Relaxed structures: Fm-3m ZrO2(111) on P63/mmc GaS(0001)

7 cells of ZrO2(111) on 7 of GaS(0001), with [1-32] along [5-4-10]; the film is strained by −0.4% and −0.4% in the plane and +0.6% along its normal. The learned potential PET-MAD placed the film on the substrate, for up to three pairs of terminations. DFT then relaxed up to 6 Å on each side of the interface, with the rest of the substrate held and the rest of the film rigid, and the same atoms of each slab alone.

The interface (42 Ga, 98 O, 42 S and 49 Zr atoms), relaxed in r2SCAN+rVV10:
231
Lattice="-1.7892 9.2969 0 -7.1568 -6.198 0 0 0 56" pbc="T T F"
S -7.157 -4.129 6.913
S -5.368 -1.03 6.913
S -1.789 -1.03 6.913
S -7.157 2.069 6.913
S -3.578 2.069 6.913
S -5.367 5.168 6.913
S -1.789 5.168 6.913
Ga -7.157 -2.063 7.994
Ga -3.579 -2.063 7.994
Ga -5.368 1.036 7.994
Ga -1.789 1.036 7.994
Ga -7.157 4.135 7.994
Ga -3.579 4.135 7.994
Ga -1.789 7.234 7.994
Ga -7.155 -2.067 10.439
Ga -3.576 -2.066 10.439
Ga -5.366 1.032 10.439
Ga -1.787 1.032 10.439
Ga -7.155 4.131 10.439
Ga -3.576 4.131 10.439
Ga -1.787 7.23 10.439
S -7.157 -4.132 11.515
S -5.368 -1.033 11.515
S -1.789 -1.033 11.515
S -7.157 2.066 11.515
S -3.578 2.066 11.515
S -5.368 5.165 11.515
S -1.789 5.165 11.515
S -7.157 -2.066 14.667
S -3.578 -2.066 14.667
S -5.368 1.033 14.667
S -1.789 1.033 14.667
S -7.157 4.132 14.667
S -3.578 4.132 14.667
S -1.789 7.231 14.667
Ga -7.157 -4.132 15.74
Ga -5.368 -1.033 15.74
Ga -1.789 -1.033 15.74
Ga -7.157 2.066 15.74
Ga -3.578 2.066 15.74
Ga -5.368 5.165 15.74
Ga -1.789 5.165 15.74
Ga -7.157 -4.132 18.177
Ga -5.368 -1.033 18.177
Ga -1.789 -1.033 18.177
Ga -7.157 2.066 18.177
Ga -3.578 2.066 18.177
Ga -5.368 5.165 18.177
Ga -1.789 5.165 18.177
S -7.157 -2.066 19.251
S -3.578 -2.066 19.251
S -5.368 1.033 19.251
S -1.789 1.033 19.251
S -7.157 4.132 19.251
S -3.578 4.132 19.251
S -1.789 7.231 19.251
S -7.157 -4.132 22.402
S -5.368 -1.033 22.402
S -1.789 -1.033 22.402
S -7.157 2.066 22.402
S -3.578 2.066 22.402
S -5.368 5.165 22.402
S -1.789 5.165 22.402
Ga -7.157 -2.068 23.468
Ga -3.575 -2.065 23.475
Ga -5.364 1.03 23.471
Ga -1.791 1.035 23.477
Ga -7.158 4.135 23.475
Ga -3.583 4.128 23.472
Ga -1.79 7.235 23.465
Ga -7.156 -2.075 25.898
Ga -3.569 -2.067 25.913
Ga -5.355 1.025 25.903
Ga -1.791 1.041 25.914
Ga -7.154 4.143 25.915
Ga -3.598 4.126 25.907
Ga -1.788 7.247 25.891
S -1.801 5.174 26.933
S -7.166 -4.129 26.991
S -5.368 -1.048 26.971
S -1.776 -1.017 26.984
S -7.139 2.059 26.957
S -3.582 2.061 26.997
S -5.368 5.173 26.995
O -5.718 -3.475 29.919
O -5.228 0.086 29.933
O -1.889 1.385 29.92
O -8.053 2.272 29.939
O -4.71 3.6 29.919
O -4.207 7.118 29.925
O -1.364 4.925 29.954
Zr -4.449 -1.868 30.72
Zr -1.126 -0.527 30.709
Zr -7.262 0.354 30.731
Zr -3.945 1.685 30.698
Zr -0.616 3.013 30.717
Zr -6.752 3.9 30.729
Zr -3.438 5.226 30.729
O -3.176 -0.24 31.446
O -7.003 -5.1 31.456
O -6.48 -1.565 31.463
O -5.992 1.994 31.46
O -2.664 3.303 31.453
O -5.479 5.512 31.463
O -2.163 6.844 31.461
O -4.444 -1.863 32.871
O -1.13 -0.525 32.861
O -7.264 0.355 32.865
O -3.942 1.679 32.859
O -0.619 3.013 32.865
O -6.756 3.901 32.877
O -3.435 5.22 32.871
Zr -7.011 -5.106 33.615
Zr -6.496 -1.564 33.617
Zr -3.175 -0.233 33.606
Zr -5.984 1.979 33.615
Zr -2.663 3.302 33.61
Zr -5.475 5.52 33.623
Zr -2.155 6.849 33.615
O -5.733 -3.478 34.355
O -5.22 0.06 34.351
O -1.898 1.389 34.352
O -8.033 2.271 34.352
O -4.707 3.597 34.354
O -1.385 4.93 34.35
O -4.192 7.144 34.354
O -7.008 -5.105 35.829
O -6.497 -1.564 35.829
O -3.175 -0.235 35.829
O -5.986 1.978 35.829
O -2.663 3.306 35.829
O -5.475 5.52 35.829
O -2.152 6.848 35.829
Zr -5.731 -3.482 36.57
Zr -5.219 0.06 36.57
Zr -1.897 1.388 36.57
Zr -8.031 2.273 36.57
Zr -4.708 3.602 36.57
Zr -1.385 4.93 36.57
Zr -4.197 7.143 36.57
O -4.452 -1.859 37.311
O -1.13 -0.531 37.311
O -7.264 0.355 37.311
O -3.941 1.683 37.311
O -0.618 3.011 37.311
O -6.753 3.897 37.311
O -3.43 5.225 37.311
O -5.731 -3.482 38.779
O -5.219 0.06 38.779
O -1.897 1.388 38.779
O -8.031 2.273 38.779
O -4.708 3.601 38.779
O -1.385 4.93 38.779
O -4.197 7.143 38.779
Zr -4.452 -1.859 39.52
Zr -1.13 -0.53 39.52
Zr -7.264 0.355 39.52
Zr -3.941 1.683 39.52
Zr -0.619 3.011 39.52
Zr -6.753 3.897 39.52
Zr -3.43 5.225 39.52
O -7.008 -5.105 40.261
O -6.497 -1.564 40.261
O -3.174 -0.235 40.261
O -5.986 1.978 40.261
O -2.663 3.306 40.261
O -5.475 5.52 40.261
O -2.152 6.848 40.261
O -4.452 -1.859 41.73
O -1.13 -0.53 41.73
O -7.264 0.355 41.73
O -3.941 1.683 41.73
O -0.619 3.011 41.73
O -6.753 3.897 41.73
O -3.43 5.225 41.73
Zr -7.009 -5.105 42.471
Zr -6.497 -1.563 42.471
Zr -3.175 -0.235 42.471
Zr -5.986 1.978 42.471
Zr -2.663 3.307 42.471
Zr -5.475 5.52 42.471
Zr -2.152 6.848 42.471
O -5.73 -3.482 43.212
O -5.219 0.06 43.212
O -1.896 1.388 43.212
O -8.031 2.273 43.212
O -4.708 3.601 43.212
O -1.385 4.93 43.212
O -4.197 7.143 43.212
O -7.007 -5.105 44.68
O -6.496 -1.563 44.68
O -3.173 -0.235 44.68
O -5.984 1.978 44.68
O -2.662 3.307 44.68
O -5.473 5.52 44.68
O -2.15 6.848 44.68
Zr -5.73 -3.485 45.416
Zr -5.219 0.056 45.416
Zr -1.896 1.385 45.416
Zr -8.031 2.27 45.416
Zr -4.708 3.598 45.416
Zr -1.385 4.926 45.416
Zr -4.197 7.14 45.416
O -4.45 -1.858 46.167
O -1.127 -0.53 46.167
O -7.262 0.355 46.167
O -3.939 1.683 46.167
O -0.616 3.011 46.167
O -6.751 3.897 46.167
O -3.428 5.225 46.167
O -5.728 -3.48 47.576
O -5.217 0.062 47.576
O -1.894 1.39 47.576
O -8.028 2.275 47.576
O -4.706 3.603 47.576
O -1.383 4.931 47.576
O -4.194 7.145 47.576
Zr -4.447 -1.862 48.323
Zr -1.125 -0.534 48.323
Zr -7.259 0.351 48.323
Zr -3.936 1.679 48.323
Zr -0.613 3.007 48.323
Zr -6.748 3.893 48.323
Zr -3.425 5.221 48.323
O -7.007 -5.102 49.125
O -6.496 -1.56 49.125
O -3.173 -0.232 49.125
O -5.985 1.982 49.125
O -2.662 3.31 49.125
O -5.474 5.523 49.125
O -2.151 6.851 49.125

The strained slab of Fm-3m ZrO2(111) alone (98 O and 49 Zr atoms), relaxed in r2SCAN+rVV10:
147
Lattice="-1.7892 9.2969 0 -7.1568 -6.198 0 0 0 33.6" pbc="T T F"
O -5.729 -3.48 7.2
O -5.218 0.06 7.201
O -1.896 1.389 7.2
O -8.03 2.274 7.201
O -4.707 3.604 7.201
O -1.386 4.931 7.201
O -4.196 7.144 7.201
Zr -4.454 -1.859 7.995
Zr -1.13 -0.531 7.996
Zr -7.265 0.356 7.996
Zr -3.941 1.682 7.996
Zr -0.62 3.011 7.996
Zr -6.753 3.897 7.996
Zr -3.431 5.225 7.995
O -7.008 -5.103 8.737
O -6.498 -1.563 8.737
O -3.174 -0.234 8.737
O -5.985 1.979 8.737
O -2.663 3.307 8.737
O -5.475 5.521 8.738
O -2.152 6.849 8.738
O -4.453 -1.857 10.146
O -1.129 -0.529 10.147
O -7.264 0.356 10.147
O -3.941 1.684 10.147
O -0.619 3.012 10.148
O -6.753 3.897 10.147
O -3.429 5.225 10.147
Zr -7.009 -5.104 10.894
Zr -6.497 -1.563 10.894
Zr -3.175 -0.234 10.894
Zr -5.987 1.979 10.894
Zr -2.664 3.307 10.895
Zr -5.475 5.521 10.894
Zr -2.152 6.849 10.894
O -5.73 -3.481 11.634
O -5.219 0.061 11.635
O -1.897 1.389 11.635
O -8.031 2.274 11.635
O -4.708 3.603 11.634
O -1.385 4.931 11.635
O -4.197 7.144 11.634
O -7.009 -5.104 13.109
O -6.497 -1.562 13.109
O -3.175 -0.234 13.109
O -5.986 1.98 13.109
O -2.663 3.308 13.109
O -5.475 5.521 13.109
O -2.152 6.849 13.109
Zr -5.731 -3.48 13.85
Zr -5.219 0.061 13.85
Zr -1.897 1.389 13.85
Zr -8.031 2.275 13.85
Zr -4.708 3.603 13.85
Zr -1.385 4.931 13.85
Zr -4.197 7.145 13.85
O -4.452 -1.857 14.591
O -1.13 -0.529 14.591
O -7.264 0.356 14.591
O -3.941 1.684 14.591
O -0.619 3.013 14.591
O -6.753 3.898 14.591
O -3.43 5.226 14.591
O -5.731 -3.481 16.059
O -5.219 0.061 16.059
O -1.897 1.389 16.059
O -8.031 2.275 16.059
O -4.708 3.603 16.059
O -1.385 4.931 16.059
O -4.197 7.145 16.059
Zr -4.453 -1.857 16.801
Zr -1.13 -0.529 16.801
Zr -7.264 0.356 16.801
Zr -3.941 1.685 16.801
Zr -0.619 3.013 16.801
Zr -6.753 3.898 16.801
Zr -3.43 5.226 16.801
O -7.009 -5.104 17.541
O -6.497 -1.562 17.541
O -3.175 -0.234 17.541
O -5.986 1.979 17.541
O -2.663 3.308 17.541
O -5.475 5.521 17.541
O -2.152 6.849 17.541
O -4.453 -1.857 19.01
O -1.13 -0.529 19.01
O -7.264 0.356 19.01
O -3.941 1.684 19.01
O -0.619 3.013 19.01
O -6.753 3.898 19.01
O -3.43 5.226 19.01
Zr -7.009 -5.104 19.751
Zr -6.497 -1.562 19.751
Zr -3.175 -0.234 19.751
Zr -5.986 1.98 19.751
Zr -2.663 3.308 19.751
Zr -5.475 5.521 19.751
Zr -2.152 6.85 19.751
O -5.731 -3.481 20.492
O -5.219 0.061 20.492
O -1.897 1.389 20.492
O -8.031 2.275 20.492
O -4.708 3.603 20.492
O -1.385 4.931 20.492
O -4.197 7.144 20.492
O -7.007 -5.104 21.96
O -6.496 -1.562 21.96
O -3.173 -0.234 21.96
O -5.984 1.98 21.96
O -2.662 3.308 21.96
O -5.473 5.522 21.96
O -2.151 6.85 21.96
Zr -5.73 -3.484 22.696
Zr -5.219 0.058 22.696
Zr -1.897 1.386 22.696
Zr -8.031 2.271 22.696
Zr -4.708 3.6 22.696
Zr -1.385 4.928 22.696
Zr -4.197 7.141 22.696
O -4.45 -1.857 23.447
O -1.128 -0.529 23.447
O -7.262 0.357 23.447
O -3.939 1.685 23.447
O -0.616 3.013 23.447
O -6.751 3.898 23.447
O -3.428 5.226 23.447
O -5.728 -3.479 24.857
O -5.217 0.063 24.857
O -1.894 1.391 24.857
O -8.029 2.277 24.857
O -4.706 3.605 24.857
O -1.383 4.933 24.857
O -4.195 7.146 24.857
Zr -4.448 -1.861 25.603
Zr -1.125 -0.533 25.603
Zr -7.259 0.353 25.603
Zr -3.936 1.681 25.603
Zr -0.614 3.009 25.603
Zr -6.748 3.894 25.603
Zr -3.425 5.222 25.603
O -7.007 -5.1 26.406
O -6.496 -1.559 26.406
O -3.173 -0.231 26.406
O -5.985 1.983 26.406
O -2.662 3.311 26.406
O -5.474 5.525 26.406
O -2.151 6.853 26.406
